Relaxed surfaces of Th2Sr2GeSe3 (I4/mmm)

Miller indices refer to the conventional cell with roughly a = 6.1 Å, c = 12.3 Å. A slab's termination, or an adsorbate's site, needn't be the most stable one. Unless it was free, the lattice is the bulk crystal's, which may come from another functional.

A (001) slab with Se2Sr2 beyond the crystal's formula (Ge2Se8Sr6Th4), relaxed in r2SCAN:
20
Lattice="6.0859 0 0 0 6.0859 0 0 0 27.9294" pbc="T T F"
Se 3.043 0 7.821
Se 0 3.043 7.821
Sr 0 0 7.861
Sr 3.043 3.043 7.874
Se 0 0 10.899
Th 3.043 0 10.925
Th 0 3.043 10.925
Ge 3.043 3.043 10.88
Sr 3.043 3.043 13.949
Sr 0 0 13.98
Se 3.043 0 13.965
Se 0 3.043 13.965
Ge 0 0 17.049
Th 3.043 0 17.005
Th 0 3.043 17.005
Se 3.043 3.043 17.03
Sr 0 0 20.056
Se 3.043 0 20.108
Se 0 3.043 20.108
Sr 3.043 3.043 20.068

A (001) slab with Se4Sr2 beyond the crystal's formula (Ge4Se16Sr10Th8), relaxed in r2SCAN:
38
Lattice="8.6068 0 0 0 8.6068 0 0 0 27.9294" pbc="T T F"
Sr 0 0 7.756
Sr 4.303 0 7.779
Sr 0 4.303 7.778
Se 2.123 2.123 7.946
Se 6.483 2.123 7.946
Se 2.123 6.483 7.946
Se 6.483 6.483 7.946
Th 2.173 2.172 10.817
Th 6.434 2.172 10.817
Th 2.173 6.434 10.817
Th 6.434 6.434 10.817
Se 0 0 10.875
Ge 4.303 0 10.893
Ge 0 4.303 10.891
Se 4.303 4.303 10.873
Sr 4.303 0 13.942
Sr 0 4.303 13.939
Sr 0 0 13.988
Se 2.152 2.15 13.965
Se 6.455 2.15 13.965
Sr 4.303 4.303 13.991
Se 2.152 6.457 13.965
Se 6.455 6.457 13.965
Ge 0 0 17.037
Ge 4.303 4.303 17.038
Se 4.303 0 17.054
Th 2.131 2.172 17.112
Th 6.476 2.172 17.112
Se 0 4.303 17.057
Th 2.131 6.434 17.112
Th 6.476 6.434 17.112
Se 2.18 2.123 19.983
Se 6.427 2.123 19.983
Se 2.18 6.483 19.983
Se 6.427 6.483 19.983
Sr 0 0 20.151
Sr 4.303 0 20.174
Sr 4.303 4.303 20.151
